Relaxed structures from a DFT study of an adlayer of acac on Rh(211)

They can include metastable forms and reference structures, such as a clean host or a free molecule. Learned potentials proposed many of the starting structures, and made any amorphous part.

A slab (C15H21O6Rh120), relaxed in rev-vdW-DF2 with the first 60 atoms held:
162
Lattice="13.4753 0 0 -2.6951 13.2031 0 0 0 27.5" pbc="T T F"
Rh 6.738 0 6
Rh -0.27 1.32 6
Rh 6.199 2.641 6
Rh -0.808 3.961 6
Rh 5.66 5.281 6
Rh -1.347 6.601 6
Rh 5.121 7.922 6
Rh -1.887 9.242 6
Rh 4.582 10.562 6
Rh -2.426 11.883 6
Rh 2.156 0.44 6.778
Rh 8.624 1.76 6.778
Rh 1.617 3.081 6.778
Rh 8.085 4.401 6.778
Rh 1.078 5.721 6.778
Rh 7.546 7.042 6.778
Rh 0.539 8.362 6.778
Rh 7.007 9.682 6.778
Rh 0 11.002 6.778
Rh 6.468 12.323 6.778
Rh 11.05 0.88 7.556
Rh 4.043 2.2 7.556
Rh 10.511 3.521 7.556
Rh 3.504 4.841 7.556
Rh 9.972 6.161 7.556
Rh 2.965 7.482 7.556
Rh 9.433 8.802 7.556
Rh 2.426 10.122 7.556
Rh 8.894 11.443 7.556
Rh 1.887 12.763 7.556
Rh 0 0 8.334
Rh 6.468 1.32 8.334
Rh -0.539 2.641 8.334
Rh 5.929 3.961 8.334
Rh -1.078 5.281 8.334
Rh 5.39 6.601 8.334
Rh -1.617 7.922 8.334
Rh 4.851 9.242 8.334
Rh -2.156 10.562 8.334
Rh 4.312 11.883 8.334
Rh 8.894 0.44 9.112
Rh 1.887 1.76 9.112
Rh 8.355 3.081 9.112
Rh 1.347 4.401 9.112
Rh 7.816 5.721 9.112
Rh 0.808 7.042 9.112
Rh 7.277 8.362 9.112
Rh 0.27 9.682 9.112
Rh 6.738 11.002 9.112
Rh -0.269 12.323 9.112
Rh 4.312 0.88 9.89
Rh 10.78 2.2 9.89
Rh 3.773 3.521 9.89
Rh 10.241 4.841 9.89
Rh 3.234 6.161 9.89
Rh 9.702 7.482 9.89
Rh 2.695 8.802 9.89
Rh 9.163 10.122 9.89
Rh 2.156 11.443 9.89
Rh 8.624 12.763 9.89
Rh 6.182 2.637 10.644
Rh 12.112 6.597 10.646
Rh 5.098 7.917 10.649
Rh 11.568 9.239 10.647
Rh 4.032 13.198 10.646
Rh 13.184 1.314 10.655
Rh 12.639 3.957 10.656
Rh 5.635 5.281 10.653
Rh 4.56 10.557 10.656
Rh 11.023 11.882 10.657
Rh 2.133 0.438 11.394
Rh 8.614 1.749 11.413
Rh 1.583 3.073 11.401
Rh 8.065 4.394 11.393
Rh 1.048 5.71 11.405
Rh 7.522 7.04 11.391
Rh 0.524 8.363 11.393
Rh 6.98 9.682 11.395
Rh -0.03 11 11.396
Rh 6.442 12.324 11.428
Rh 11.047 0.873 12.202
Rh 4.037 2.201 12.202
Rh 10.514 3.534 12.238
Rh 3.507 4.808 12.222
Rh 9.977 6.169 12.182
Rh 2.964 7.478 12.185
Rh 9.428 8.808 12.209
Rh 2.426 10.155 12.214
Rh 8.897 11.433 12.241
Rh 1.889 12.772 12.177
Rh 0.019 0.007 13.037
Rh 6.489 1.333 12.985
Rh 12.933 2.644 13.026
Rh 5.937 3.959 13.008
Rh 12.386 5.288 13.036
Rh 5.394 6.6 13.041
Rh -1.583 7.933 12.995
Rh 4.842 9.235 13.036
Rh -2.15 10.565 13.012
Rh 4.302 11.883 13.022
Rh 1.862 1.764 13.691
Rh 8.349 3.1 13.681
Rh 1.331 4.402 13.702
Rh 7.787 5.722 13.669
Rh 0.797 7.041 13.696
Rh 7.24 8.355 13.684
Rh 0.28 9.69 13.695
Rh 6.712 10.961 13.685
Rh -0.29 12.318 13.682
Rh 8.869 0.45 13.762
Rh 4.318 0.869 14.429
Rh 3.171 6.168 14.416
Rh 9.716 7.476 14.437
Rh 2.65 8.77 14.419
Rh 10.777 2.199 14.453
Rh 3.767 3.502 14.49
Rh 10.181 4.86 14.502
Rh 9.142 10.087 14.482
Rh 2.116 11.441 14.514
Rh 8.563 12.742 14.487
O 8.352 0.196 15.821
H 7 3.152 16.156
H 6.217 0.898 16.318
H -0.942 9.32 16.255
H -1.878 10.846 16.284
C 5.16 1.187 16.354
O 10.842 1.827 16.42
O 9.781 5.375 16.42
H 11.496 7.239 16.447
C 10.478 7.643 16.423
O 2.019 12.054 16.442
C 4.223 0.094 16.509
C 11.345 0.612 16.512
H -0.056 1.164 16.487
C 4.915 2.618 16.481
H 5.901 4.529 16.521
H 7.297 6.354 16.54
C 9.422 6.654 16.5
C 10.383 9.083 16.506
C 6.37 12.635 16.531
C 7.825 12.614 16.509
O 3.738 3.159 16.559
O 9.271 9.752 16.563
C 6.125 3.479 16.744
C -1.802 9.836 16.709
H -0.53 12.737 16.685
H 8.274 11.756 17.018
C 12.742 0.526 17.075
H 2.494 1.257 17.089
C 8.063 6.923 17.086
H 7.818 7.991 17.062
H 10.422 12.698 17.079
C 2.873 0.23 17.156
H 5.999 10.657 17.227
H 4.581 11.756 17.338
C 5.669 11.685 17.459
H 6.395 3.389 17.812
H -1.615 9.922 17.795
H 12.73 0.911 18.11
H 8.063 6.572 18.133
H 0.272 13.151 18.22
H 5.958 11.883 18.503

A slab (C15H21O6Rh120), relaxed in rev-vdW-DF2 with the first 60 atoms held:
162
Lattice="13.4753 0 0 -2.6951 13.2031 0 0 0 27.5" pbc="T T F"
Rh 6.738 0 6
Rh -0.27 1.32 6
Rh 6.199 2.641 6
Rh -0.808 3.961 6
Rh 5.66 5.281 6
Rh -1.347 6.601 6
Rh 5.121 7.922 6
Rh -1.887 9.242 6
Rh 4.582 10.562 6
Rh -2.426 11.883 6
Rh 2.156 0.44 6.778
Rh 8.624 1.76 6.778
Rh 1.617 3.081 6.778
Rh 8.085 4.401 6.778
Rh 1.078 5.721 6.778
Rh 7.546 7.042 6.778
Rh 0.539 8.362 6.778
Rh 7.007 9.682 6.778
Rh 0 11.002 6.778
Rh 6.468 12.323 6.778
Rh 11.05 0.88 7.556
Rh 4.043 2.2 7.556
Rh 10.511 3.521 7.556
Rh 3.504 4.841 7.556
Rh 9.972 6.161 7.556
Rh 2.965 7.482 7.556
Rh 9.433 8.802 7.556
Rh 2.426 10.122 7.556
Rh 8.894 11.443 7.556
Rh 1.887 12.763 7.556
Rh 0 0 8.334
Rh 6.468 1.32 8.334
Rh -0.539 2.641 8.334
Rh 5.929 3.961 8.334
Rh -1.078 5.281 8.334
Rh 5.39 6.601 8.334
Rh -1.617 7.922 8.334
Rh 4.851 9.242 8.334
Rh -2.156 10.562 8.334
Rh 4.312 11.883 8.334
Rh 8.894 0.44 9.112
Rh 1.887 1.76 9.112
Rh 8.355 3.081 9.112
Rh 1.347 4.401 9.112
Rh 7.816 5.721 9.112
Rh 0.808 7.042 9.112
Rh 7.277 8.362 9.112
Rh 0.27 9.682 9.112
Rh 6.738 11.002 9.112
Rh -0.269 12.323 9.112
Rh 4.312 0.88 9.89
Rh 10.78 2.2 9.89
Rh 3.773 3.521 9.89
Rh 10.241 4.841 9.89
Rh 3.234 6.161 9.89
Rh 9.702 7.482 9.89
Rh 2.695 8.802 9.89
Rh 9.163 10.122 9.89
Rh 2.156 11.443 9.89
Rh 8.624 12.763 9.89
Rh 5.638 5.278 10.648
Rh 12.11 6.596 10.648
Rh 5.093 7.919 10.649
Rh 11.03 11.88 10.649
Rh 4.021 13.195 10.646
Rh 13.184 1.313 10.655
Rh 6.168 2.636 10.655
Rh 12.652 3.955 10.656
Rh 11.561 9.242 10.652
Rh 4.56 10.556 10.653
Rh 2.133 0.442 11.4
Rh 8.589 1.755 11.397
Rh 1.601 3.075 11.404
Rh 8.063 4.392 11.392
Rh 1.069 5.718 11.394
Rh 7.52 7.035 11.385
Rh 0.507 8.353 11.4
Rh 6.982 9.673 11.396
Rh -0.025 10.993 11.396
Rh 6.448 12.319 11.387
Rh 11.05 0.914 12.213
Rh 4.048 2.194 12.241
Rh 10.519 3.523 12.207
Rh 3.507 4.846 12.2
Rh 9.977 6.154 12.178
Rh 2.957 7.496 12.25
Rh 9.442 8.773 12.207
Rh 2.43 10.108 12.212
Rh 8.894 11.447 12.18
Rh 1.889 12.753 12.188
Rh 13.469 0.004 13.027
Rh 6.466 1.307 13.018
Rh -0.522 2.642 13.032
Rh 5.924 3.959 13.004
Rh -1.061 5.282 13.022
Rh 5.396 6.619 12.998
Rh 11.844 7.915 13.017
Rh 4.867 9.247 13.024
Rh -2.158 10.571 13.037
Rh 4.33 11.884 13.01
Rh 8.89 0.432 13.688
Rh 1.924 1.768 13.701
Rh 8.306 3.051 13.677
Rh 1.328 4.401 13.68
Rh 7.766 5.729 13.668
Rh 0.775 7.039 13.698
Rh 7.29 8.361 13.695
Rh 0.21 9.655 13.676
Rh 6.727 11.002 13.69
Rh -0.317 12.328 13.68
Rh 10.138 4.848 14.436
Rh 9.11 10.136 14.413
Rh 2.078 11.427 14.431
Rh 8.575 12.734 14.417
Rh 4.292 0.816 14.499
Rh 10.745 2.186 14.481
Rh 3.23 6.183 14.487
Rh 9.665 7.475 14.493
Rh 2.645 8.787 14.483
Rh 3.807 3.491 14.551
O 5.11 4.526 15.849
H 6.31 6.867 15.96
H 4.784 12.581 16.053
C 4.554 5.655 16.219
H -0.724 5.913 16.186
O 5.017 0.349 16.324
O 10.327 6.997 16.339
O 2.652 3.412 16.351
C 10.63 5.698 16.39
C 2.686 12.269 16.369
O 10.593 2.599 16.535
C 9.516 4.766 16.501
C 1.624 11.286 16.524
C 3.146 5.732 16.613
O 2.82 9.169 16.558
H 7.363 3.197 16.744
C 9.541 3.334 16.664
H 8.539 5.234 16.657
C 5.494 6.733 16.692
C 1.727 9.851 16.677
H 4.374 10.945 16.668
H 0.633 11.705 16.728
C 4.124 12.01 16.727
H 8.237 1.625 16.774
H 12.231 4.302 16.792
C 12.031 5.38 16.828
H 4.974 7.688 16.838
H 0.521 8.074 16.832
H -0.438 9.586 16.789
C 2.472 4.505 16.959
C 8.26 2.671 17.105
H 2.861 6.627 17.173
C 0.491 9.123 17.152
H 5.944 6.415 17.65
H 4.295 12.37 17.757
H 12.155 5.742 17.865
H 0.862 3.656 18.101
H 8.236 2.681 18.21
C 1.591 4.472 18.174
H 1.084 5.434 18.323
H 0.477 9.156 18.257
H 2.228 4.291 19.056

A slab (C20H28O8Rh120), relaxed in rev-vdW-DF2 with the first 60 atoms held:
176
Lattice="13.4753 0 0 -2.6951 13.2031 0 0 0 27.5" pbc="T T F"
Rh 6.738 0 6
Rh -0.27 1.32 6
Rh 6.199 2.641 6
Rh -0.808 3.961 6
Rh 5.66 5.281 6
Rh -1.347 6.601 6
Rh 5.121 7.922 6
Rh -1.887 9.242 6
Rh 4.582 10.562 6
Rh -2.426 11.883 6
Rh 2.156 0.44 6.778
Rh 8.624 1.76 6.778
Rh 1.617 3.081 6.778
Rh 8.085 4.401 6.778
Rh 1.078 5.721 6.778
Rh 7.546 7.042 6.778
Rh 0.539 8.362 6.778
Rh 7.007 9.682 6.778
Rh 0 11.002 6.778
Rh 6.468 12.323 6.778
Rh 11.05 0.88 7.556
Rh 4.043 2.2 7.556
Rh 10.511 3.521 7.556
Rh 3.504 4.841 7.556
Rh 9.972 6.161 7.556
Rh 2.965 7.482 7.556
Rh 9.433 8.802 7.556
Rh 2.426 10.122 7.556
Rh 8.894 11.443 7.556
Rh 1.887 12.763 7.556
Rh 0 0 8.334
Rh 6.468 1.32 8.334
Rh -0.539 2.641 8.334
Rh 5.929 3.961 8.334
Rh -1.078 5.281 8.334
Rh 5.39 6.601 8.334
Rh -1.617 7.922 8.334
Rh 4.851 9.242 8.334
Rh -2.156 10.562 8.334
Rh 4.312 11.883 8.334
Rh 8.894 0.44 9.112
Rh 1.887 1.76 9.112
Rh 8.355 3.081 9.112
Rh 1.347 4.401 9.112
Rh 7.816 5.721 9.112
Rh 0.808 7.042 9.112
Rh 7.277 8.362 9.112
Rh 0.27 9.682 9.112
Rh 6.738 11.002 9.112
Rh -0.269 12.323 9.112
Rh 4.312 0.88 9.89
Rh 10.78 2.2 9.89
Rh 3.773 3.521 9.89
Rh 10.241 4.841 9.89
Rh 3.234 6.161 9.89
Rh 9.702 7.482 9.89
Rh 2.695 8.802 9.89
Rh 9.163 10.122 9.89
Rh 2.156 11.443 9.89
Rh 8.624 12.763 9.89
Rh 13.18 1.317 10.649
Rh 5.641 5.279 10.644
Rh 12.107 6.593 10.646
Rh 5.095 7.919 10.649
Rh 11.031 11.881 10.644
Rh 4.022 13.195 10.646
Rh 6.169 2.637 10.653
Rh 12.647 3.955 10.655
Rh 11.559 9.238 10.653
Rh 4.562 10.556 10.655
Rh 2.136 0.443 11.392
Rh 8.591 1.75 11.4
Rh 1.6 3.078 11.4
Rh 8.063 4.39 11.391
Rh 1.067 5.716 11.393
Rh 7.526 7.045 11.392
Rh 0.506 8.351 11.4
Rh 6.99 9.679 11.4
Rh -0.022 10.992 11.391
Rh 6.457 12.318 11.393
Rh 11.046 0.896 12.25
Rh 4.051 2.193 12.238
Rh 10.518 3.508 12.21
Rh 3.508 4.847 12.198
Rh 9.977 6.151 12.183
Rh 2.961 7.498 12.249
Rh 9.441 8.794 12.238
Rh 2.433 10.11 12.21
Rh 8.898 11.449 12.198
Rh 1.891 12.752 12.183
Rh 0.002 0.008 12.99
Rh 6.457 1.308 13.016
Rh -0.517 2.639 13.028
Rh 5.919 3.96 13.001
Rh -1.06 5.278 13.016
Rh 5.392 6.61 12.991
Rh 11.847 7.909 13.016
Rh 4.872 9.24 13.029
Rh 11.309 10.562 13.001
Rh 4.33 11.88 13.017
Rh 8.86 0.434 13.696
Rh 1.925 1.773 13.693
Rh 8.294 3.051 13.671
Rh 1.329 4.401 13.678
Rh 7.763 5.723 13.668
Rh 0.775 7.036 13.695
Rh 7.315 8.375 13.693
Rh 0.209 9.653 13.671
Rh 6.719 11.002 13.679
Rh -0.322 12.325 13.668
Rh 10.144 4.827 14.431
Rh 2.058 11.429 14.431
Rh 4.277 0.82 14.492
Rh 10.726 2.186 14.481
Rh 3.229 6.184 14.488
Rh 9.667 7.421 14.493
Rh 2.64 8.788 14.481
Rh 8.62 12.786 14.488
Rh 3.811 3.492 14.553
Rh 9.201 10.093 14.553
O 10.499 11.136 15.85
H 0.912 0.284 15.948
O 5.108 4.535 15.851
H 6.298 6.888 15.95
H -0.712 5.971 16.137
H 4.676 12.565 16.142
C 4.547 5.665 16.213
C 9.94 12.267 16.212
O 4.912 0.356 16.35
O 2.654 3.411 16.358
C 10.656 5.67 16.386
O 10.301 6.957 16.351
O 8.044 10.014 16.359
C 2.568 12.272 16.386
C 9.588 4.69 16.503
C 1.495 11.295 16.503
O 10.77 2.568 16.574
C 3.139 5.735 16.613
O 2.669 9.168 16.575
C 8.532 12.338 16.613
C 0.098 0.147 16.68
H 7.505 3.021 16.722
C 9.679 3.256 16.662
H 12.319 4.335 16.734
H 8.59 5.11 16.667
C 5.483 6.75 16.682
H -0.594 9.636 16.72
C 1.581 9.861 16.662
H 4.225 10.931 16.741
H 0.499 11.719 16.664
H 13.047 1.101 16.821
H 8.446 1.493 16.757
C 12.079 5.404 16.789
H 4.956 7.704 16.822
H 0.34 8.104 16.755
C 3.988 12.001 16.793
C 2.473 4.505 16.963
C 7.864 11.11 16.963
C 8.421 2.538 17.093
C 0.32 9.148 17.091
H 10.937 0.03 17.171
H 2.847 6.629 17.171
H 5.937 6.44 17.641
H -2.144 13.04 17.639
H 12.212 5.759 17.827
H 4.12 12.357 17.831
H 0.868 3.656 18.114
H 6.259 10.262 18.115
H 8.385 2.549 18.198
C 1.598 4.472 18.184
H 0.282 9.158 18.196
C 6.988 11.078 18.184
H 1.091 5.433 18.337
H 6.48 12.04 18.333
H 2.24 4.288 19.062
H 7.629 10.898 19.063

A slab (C20H28O8Rh120), relaxed in rev-vdW-DF2 with the first 60 atoms held:
176
Lattice="13.4753 0 0 -2.6951 13.2031 0 0 0 27.5" pbc="T T F"
Rh 6.738 0 6
Rh -0.27 1.32 6
Rh 6.199 2.641 6
Rh -0.808 3.961 6
Rh 5.66 5.281 6
Rh -1.347 6.601 6
Rh 5.121 7.922 6
Rh -1.887 9.242 6
Rh 4.582 10.562 6
Rh -2.426 11.883 6
Rh 2.156 0.44 6.778
Rh 8.624 1.76 6.778
Rh 1.617 3.081 6.778
Rh 8.085 4.401 6.778
Rh 1.078 5.721 6.778
Rh 7.546 7.042 6.778
Rh 0.539 8.362 6.778
Rh 7.007 9.682 6.778
Rh 0 11.002 6.778
Rh 6.468 12.323 6.778
Rh 11.05 0.88 7.556
Rh 4.043 2.2 7.556
Rh 10.511 3.521 7.556
Rh 3.504 4.841 7.556
Rh 9.972 6.161 7.556
Rh 2.965 7.482 7.556
Rh 9.433 8.802 7.556
Rh 2.426 10.122 7.556
Rh 8.894 11.443 7.556
Rh 1.887 12.763 7.556
Rh 0 0 8.334
Rh 6.468 1.32 8.334
Rh -0.539 2.641 8.334
Rh 5.929 3.961 8.334
Rh -1.078 5.281 8.334
Rh 5.39 6.601 8.334
Rh -1.617 7.922 8.334
Rh 4.851 9.242 8.334
Rh -2.156 10.562 8.334
Rh 4.312 11.883 8.334
Rh 8.894 0.44 9.112
Rh 1.887 1.76 9.112
Rh 8.355 3.081 9.112
Rh 1.347 4.401 9.112
Rh 7.816 5.721 9.112
Rh 0.808 7.042 9.112
Rh 7.277 8.362 9.112
Rh 0.27 9.682 9.112
Rh 6.738 11.002 9.112
Rh -0.269 12.323 9.112
Rh 4.312 0.88 9.89
Rh 10.78 2.2 9.89
Rh 3.773 3.521 9.89
Rh 10.241 4.841 9.89
Rh 3.234 6.161 9.89
Rh 9.702 7.482 9.89
Rh 2.695 8.802 9.89
Rh 9.163 10.122 9.89
Rh 2.156 11.443 9.89
Rh 8.624 12.763 9.89
Rh 6.181 2.637 10.644
Rh 12.116 6.597 10.644
Rh 11.571 9.238 10.645
Rh 4.03 13.197 10.645
Rh 13.186 1.314 10.651
Rh 12.642 3.958 10.653
Rh 5.635 5.28 10.655
Rh 5.1 7.915 10.651
Rh 4.557 10.559 10.653
Rh 11.025 11.882 10.654
Rh 2.136 0.439 11.39
Rh 8.614 1.749 11.414
Rh 1.585 3.081 11.402
Rh 8.065 4.393 11.395
Rh 1.052 5.722 11.43
Rh 7.525 7.039 11.391
Rh 0.531 8.351 11.415
Rh 6.976 9.681 11.4
Rh -0.022 10.995 11.395
Rh 6.441 12.323 11.43
Rh 11.047 0.871 12.201
Rh 4.037 2.209 12.206
Rh 10.518 3.531 12.236
Rh 3.507 4.827 12.245
Rh 9.977 6.167 12.18
Rh 2.96 7.472 12.204
Rh 9.428 8.807 12.207
Rh 2.433 10.133 12.235
Rh 8.898 11.43 12.24
Rh 1.892 12.769 12.179
Rh 0.016 0.004 13.034
Rh 6.491 1.334 12.983
Rh 12.93 2.633 13.021
Rh 5.94 3.964 13.007
Rh 12.387 5.283 13.02
Rh 5.405 6.604 13.038
Rh -1.593 7.937 12.982
Rh 4.845 9.232 13.02
Rh -2.15 10.568 13.008
Rh 4.305 11.883 13.02
Rh 1.859 1.755 13.689
Rh 8.356 3.102 13.682
Rh 1.326 4.361 13.692
Rh 7.792 5.725 13.675
Rh 7.249 8.355 13.689
Rh 0.27 9.707 13.682
Rh 6.718 10.959 13.689
Rh -0.294 12.326 13.676
Rh 8.869 0.448 13.763
Rh 0.782 7.049 13.765
Rh 4.328 0.87 14.434
Rh 9.727 7.473 14.441
Rh 10.78 2.198 14.455
Rh 3.776 3.484 14.489
Rh 10.194 4.859 14.496
Rh 3.188 6.142 14.485
Rh 2.695 8.805 14.451
Rh 9.154 10.084 14.486
Rh 2.107 11.464 14.499
Rh 8.569 12.74 14.487
O 8.369 0.2 15.833
O 0.303 6.803 15.843
H 7.141 2.904 16.212
H -1.787 10.854 16.209
H 6.231 0.782 16.322
H 6.128 4.383 16.282
H 11.62 7.276 16.348
H -0.842 9.326 16.267
C 5.188 1.117 16.366
O 10.856 1.823 16.425
O 9.947 5.376 16.436
C 1.044 5.953 16.434
C 10.593 7.658 16.385
O 2.696 8.483 16.433
O 1.952 12.009 16.44
C 4.206 0.064 16.515
C 11.356 0.605 16.511
H -0.042 1.145 16.468
C 5.007 2.552 16.476
C 2.487 6.057 16.532
C 9.562 6.65 16.515
C 3.247 7.293 16.538
H 5.306 7.904 16.471
C 10.477 9.095 16.489
C 6.387 12.593 16.497
C 7.839 12.606 16.515
O 3.857 3.15 16.578
H -0.579 4.549 16.639
O 9.359 9.752 16.567
C 6.259 3.368 16.681
H 7.461 6.276 16.661
C -1.714 9.861 16.676
H -0.567 12.79 16.69
H 2.977 5.209 17.018
H 8.296 11.746 17.012
C 12.756 0.517 17.068
H 2.527 1.291 17.106
C 0.367 4.805 17.135
H 5.061 6.253 17.128
C 4.652 7.271 17.089
H 7.94 7.949 17.113
H 4.618 11.51 17.081
H 10.432 12.688 17.077
C 2.865 0.249 17.166
H 1.028 3.927 17.189
C 8.225 6.891 17.157
H 6.158 10.583 17.202
C 5.683 11.567 17.341
H 6.454 3.436 17.767
H -1.548 9.996 17.76
H 12.753 0.909 18.1
H 4.636 7.692 18.11
H 0.137 5.115 18.17
H 8.283 6.572 18.214
H 0.253 13.158 18.227
H 5.792 11.827 18.408

A slab (C20H28O8Rh120), relaxed in rev-vdW-DF2 with the first 60 atoms held:
176
Lattice="13.4753 0 0 -2.6951 13.2031 0 0 0 27.5" pbc="T T F"
Rh 6.738 0 6
Rh -0.27 1.32 6
Rh 6.199 2.641 6
Rh -0.808 3.961 6
Rh 5.66 5.281 6
Rh -1.347 6.601 6
Rh 5.121 7.922 6
Rh -1.887 9.242 6
Rh 4.582 10.562 6
Rh -2.426 11.883 6
Rh 2.156 0.44 6.778
Rh 8.624 1.76 6.778
Rh 1.617 3.081 6.778
Rh 8.085 4.401 6.778
Rh 1.078 5.721 6.778
Rh 7.546 7.042 6.778
Rh 0.539 8.362 6.778
Rh 7.007 9.682 6.778
Rh 0 11.002 6.778
Rh 6.468 12.323 6.778
Rh 11.05 0.88 7.556
Rh 4.043 2.2 7.556
Rh 10.511 3.521 7.556
Rh 3.504 4.841 7.556
Rh 9.972 6.161 7.556
Rh 2.965 7.482 7.556
Rh 9.433 8.802 7.556
Rh 2.426 10.122 7.556
Rh 8.894 11.443 7.556
Rh 1.887 12.763 7.556
Rh 0 0 8.334
Rh 6.468 1.32 8.334
Rh -0.539 2.641 8.334
Rh 5.929 3.961 8.334
Rh -1.078 5.281 8.334
Rh 5.39 6.601 8.334
Rh -1.617 7.922 8.334
Rh 4.851 9.242 8.334
Rh -2.156 10.562 8.334
Rh 4.312 11.883 8.334
Rh 8.894 0.44 9.112
Rh 1.887 1.76 9.112
Rh 8.355 3.081 9.112
Rh 1.347 4.401 9.112
Rh 7.816 5.721 9.112
Rh 0.808 7.042 9.112
Rh 7.277 8.362 9.112
Rh 0.27 9.682 9.112
Rh 6.738 11.002 9.112
Rh -0.269 12.323 9.112
Rh 4.312 0.88 9.89
Rh 10.78 2.2 9.89
Rh 3.773 3.521 9.89
Rh 10.241 4.841 9.89
Rh 3.234 6.161 9.89
Rh 9.702 7.482 9.89
Rh 2.695 8.802 9.89
Rh 9.163 10.122 9.89
Rh 2.156 11.443 9.89
Rh 8.624 12.763 9.89
Rh 6.181 2.637 10.644
Rh 12.116 6.596 10.644
Rh 11.571 9.238 10.644
Rh 4.03 13.198 10.644
Rh 13.186 1.313 10.651
Rh 12.642 3.958 10.653
Rh 5.635 5.28 10.654
Rh 5.101 7.915 10.651
Rh 4.557 10.559 10.653
Rh 11.025 11.882 10.654
Rh 2.136 0.438 11.391
Rh 8.615 1.749 11.414
Rh 1.586 3.08 11.401
Rh 8.064 4.393 11.395
Rh 1.051 5.722 11.43
Rh 7.526 7.04 11.391
Rh 0.53 8.351 11.414
Rh 6.976 9.681 11.401
Rh -0.021 10.994 11.395
Rh 6.441 12.323 11.43
Rh 11.046 0.871 12.203
Rh 4.038 2.207 12.206
Rh 10.518 3.531 12.236
Rh 3.507 4.827 12.242
Rh 9.977 6.167 12.179
Rh 2.961 7.472 12.203
Rh 9.428 8.809 12.207
Rh 2.433 10.133 12.236
Rh 8.897 11.429 12.242
Rh 1.891 12.769 12.179
Rh 0.015 0.003 13.037
Rh 6.492 1.335 12.982
Rh 12.93 2.632 13.021
Rh 5.937 3.965 13.008
Rh 12.389 5.282 13.02
Rh 5.406 6.604 13.036
Rh -1.594 7.936 12.982
Rh 4.845 9.233 13.021
Rh -2.148 10.567 13.008
Rh 4.303 11.884 13.02
Rh 1.859 1.754 13.689
Rh 8.355 3.104 13.682
Rh 1.327 4.359 13.691
Rh 7.792 5.725 13.675
Rh 7.249 8.356 13.689
Rh 0.27 9.705 13.682
Rh 6.717 10.961 13.691
Rh -0.293 12.326 13.675
Rh 8.868 0.448 13.764
Rh 0.783 7.05 13.764
Rh 4.333 0.871 14.438
Rh 9.722 7.472 14.438
Rh 10.779 2.201 14.453
Rh 3.769 3.483 14.487
Rh 10.193 4.86 14.497
Rh 3.184 6.14 14.485
Rh 2.694 8.802 14.453
Rh 9.16 10.084 14.487
Rh 2.108 11.462 14.497
Rh 8.575 12.742 14.485
O 8.381 0.204 15.84
O 0.293 6.804 15.839
H 7.2 2.799 16.24
H 6.226 4.307 16.242
H -0.891 9.411 16.237
H -1.87 10.916 16.247
H 6.231 0.717 16.337
H 11.621 7.325 16.335
C 5.197 1.079 16.377
O 10.814 1.855 16.43
O 9.991 5.388 16.438
C 10.586 7.684 16.377
O 2.734 8.45 16.429
O 1.899 11.989 16.438
C 4.187 0.053 16.515
C 11.342 0.651 16.527
H -0.066 1.233 16.471
C 5.053 2.516 16.484
C 1.017 5.967 16.46
C 2.466 6.027 16.523
C 9.579 6.654 16.516
C 3.258 7.245 16.525
H 5.327 7.82 16.473
C 10.438 9.121 16.483
C 6.413 12.564 16.453
C 7.861 12.633 16.524
O 3.922 3.148 16.572
O 9.305 9.749 16.573
C 6.324 3.304 16.677
H 7.488 6.229 16.677
C -1.768 9.911 16.678
H -0.601 12.838 16.675
H -0.687 4.7 16.834
H 4.728 11.26 16.779
H 2.939 5.171 17.012
H 8.337 11.778 17.013
C 12.746 0.6 17.079
H 2.54 1.322 17.11
H 5.051 6.162 17.099
C 4.661 7.187 17.079
H 7.928 7.918 17.109
H 10.444 12.778 17.101
C 2.847 0.271 17.162
H 0.914 3.943 17.192
C 0.324 4.872 17.226
C 8.239 6.868 17.162
H 6.333 10.541 17.194
C 5.723 11.456 17.201
H 6.505 3.407 17.763
H -1.586 10.01 17.764
H 12.736 1.005 18.107
H 4.651 7.59 18.107
H 8.31 6.562 18.221
H 0.222 13.166 18.221
H 0.247 5.171 18.286
H 5.601 11.761 18.255
